Relaxed structures from a DFT study of the Ca adatom on Ca-terminated C15 Al2Ca(311)

They can include metastable forms and reference structures, such as a clean host or a free molecule. Learned potentials proposed many of the starting structures, and made any amorphous part.

A slab (Al57Ca31), relaxed in r2SCAN with the first 36 atoms held:
88
Lattice="8.4672 -9.3608 0 8.4672 9.3608 0 0 0 25" pbc="T T F"
Ca 5.645 -5.106 6.5
Ca 11.29 -5.106 6.5
Ca 8.467 4.255 6.5
Al 8.467 -3.404 6.801
Al 1.411 1.276 6.801
Al 4.234 1.276 6.801
Al 7.056 1.276 6.801
Al 9.878 1.276 6.801
Al 12.701 1.276 6.801
Al 15.523 1.276 6.801
Al 5.645 5.957 6.801
Al 11.29 5.957 6.801
Ca 5.645 -1.702 7.102
Ca 11.29 -1.702 7.102
Ca 8.467 7.659 7.102
Al 8.467 -5.957 8.004
Al 5.645 3.404 8.004
Al 11.29 3.404 8.004
Ca 2.822 -0.851 8.907
Ca 8.467 -0.851 8.907
Ca 14.112 -0.851 8.907
Al 8.467 -8.51 9.208
Al 4.234 -3.829 9.208
Al 7.056 -3.829 9.208
Al 9.878 -3.829 9.208
Al 12.701 -3.829 9.208
Al 5.645 0.851 9.208
Al 11.29 0.851 9.208
Al 7.056 5.531 9.208
Al 9.878 5.531 9.208
Ca 2.822 2.553 9.509
Ca 8.467 2.553 9.509
Ca 14.112 2.553 9.509
Al 5.645 -1.702 10.411
Al 11.29 -1.702 10.411
Al 8.467 7.659 10.411
Ca 8.465 -5.941 11.352
Ca 5.645 3.409 11.366
Ca 11.292 3.42 11.352
Al 11.28 -4.252 11.629
Al 5.644 -4.235 11.646
Al 1.406 0.431 11.604
Al 4.235 0.439 11.623
Al 7.054 0.438 11.623
Al 9.884 0.431 11.604
Al 12.706 0.433 11.598
Al 15.518 0.433 11.598
Al 8.477 5.109 11.629
Ca 14.112 -2.553 11.907
Ca 2.826 -2.53 11.906
Ca 8.463 -2.53 11.906
Al 2.82 2.574 12.819
Al 8.469 2.574 12.819
Al 14.112 2.589 12.822
Ca 11.318 -1.728 13.688
Ca 8.439 7.633 13.688
Ca 5.645 -1.668 13.759
Al 2.788 0.021 14.007
Al 8.502 0.021 14.006
Al 14.112 0.078 13.99
Al 9.88 -4.66 14.081
Al 12.696 -4.676 14.091
Al 4.251 -4.633 14.085
Al 7.038 -4.632 14.084
Al 7.061 4.685 14.09
Al 9.876 4.701 14.081
Ca 8.438 -7.625 14.274
Ca 5.645 1.728 14.336
Ca 11.319 1.735 14.274
Al 14.112 -2.629 15.343
Al 2.81 -2.532 15.301
Al 8.48 -2.532 15.301
Ca 2.715 2.482 16.167
Ca 8.575 2.482 16.167
Al 1.32 -0.466 16.287
Al 9.969 -0.467 16.287
Al 12.718 -0.478 16.284
Al 15.506 -0.478 16.284
Ca 14.112 2.492 16.253
Al 8.434 -5.053 16.392
Al 4.141 -0.385 16.411
Al 7.148 -0.385 16.411
Al 11.321 4.308 16.392
Al 5.645 4.204 16.461
Ca 11.289 -3.387 16.827
Ca 5.645 -3.302 16.841
Ca 8.469 5.974 16.827
Ca 5.644 1.597 18.227

A slab (Al57Ca31), relaxed in r2SCAN with the first 36 atoms held:
88
Lattice="8.4672 -9.3608 0 8.4672 9.3608 0 0 0 25" pbc="T T F"
Ca 5.645 -5.106 6.5
Ca 11.29 -5.106 6.5
Ca 8.467 4.255 6.5
Al 8.467 -3.404 6.801
Al 1.411 1.276 6.801
Al 4.234 1.276 6.801
Al 7.056 1.276 6.801
Al 9.878 1.276 6.801
Al 12.701 1.276 6.801
Al 15.523 1.276 6.801
Al 5.645 5.957 6.801
Al 11.29 5.957 6.801
Ca 5.645 -1.702 7.102
Ca 11.29 -1.702 7.102
Ca 8.467 7.659 7.102
Al 8.467 -5.957 8.004
Al 5.645 3.404 8.004
Al 11.29 3.404 8.004
Ca 2.822 -0.851 8.907
Ca 8.467 -0.851 8.907
Ca 14.112 -0.851 8.907
Al 8.467 -8.51 9.208
Al 4.234 -3.829 9.208
Al 7.056 -3.829 9.208
Al 9.878 -3.829 9.208
Al 12.701 -3.829 9.208
Al 5.645 0.851 9.208
Al 11.29 0.851 9.208
Al 7.056 5.531 9.208
Al 9.878 5.531 9.208
Ca 2.822 2.553 9.509
Ca 8.467 2.553 9.509
Ca 14.112 2.553 9.509
Al 5.645 -1.702 10.411
Al 11.29 -1.702 10.411
Al 8.467 7.659 10.411
Ca 8.462 -5.957 11.356
Ca 5.645 3.429 11.368
Ca 11.295 3.404 11.356
Al 5.645 -4.267 11.631
Al 11.282 -4.245 11.632
Al 1.416 0.441 11.609
Al 4.234 0.444 11.605
Al 7.056 0.444 11.605
Al 9.874 0.441 11.609
Al 12.702 0.429 11.611
Al 15.522 0.429 11.611
Al 8.475 5.116 11.631
Ca 2.832 -2.539 11.887
Ca 8.458 -2.539 11.887
Ca 14.112 -2.531 11.921
Al 14.112 2.549 12.839
Al 2.83 2.592 12.829
Al 8.46 2.592 12.829
Ca 5.645 -1.709 13.692
Ca 11.265 -1.7 13.699
Ca 8.492 7.661 13.699
Al 2.861 0.068 13.983
Al 8.429 0.068 13.983
Al 4.252 -4.681 14.07
Al 7.037 -4.681 14.07
Al 9.875 -4.671 14.077
Al 12.697 -4.655 14.113
Al 14.112 0.033 14.083
Al 7.06 4.706 14.113
Al 9.882 4.69 14.077
Ca 8.474 -7.645 14.314
Ca 11.283 1.716 14.314
Ca 5.645 1.771 14.319
Al 2.869 -2.586 15.26
Al 8.421 -2.586 15.26
Al 14.112 -2.528 15.274
Al 1.481 -0.464 16.284
Al 4.259 -0.461 16.299
Al 7.031 -0.461 16.299
Al 9.808 -0.464 16.284
Ca 14.112 2.424 16.3
Ca 2.83 2.474 16.276
Ca 8.459 2.474 16.276
Al 8.433 -5.115 16.38
Al 12.587 -0.479 16.399
Al 15.637 -0.479 16.399
Al 11.323 4.246 16.38
Al 5.645 4.398 16.535
Ca 5.645 -3.385 16.805
Ca 11.15 -3.379 16.763
Ca 8.607 5.982 16.763
Ca 14.112 -2.225 18.441
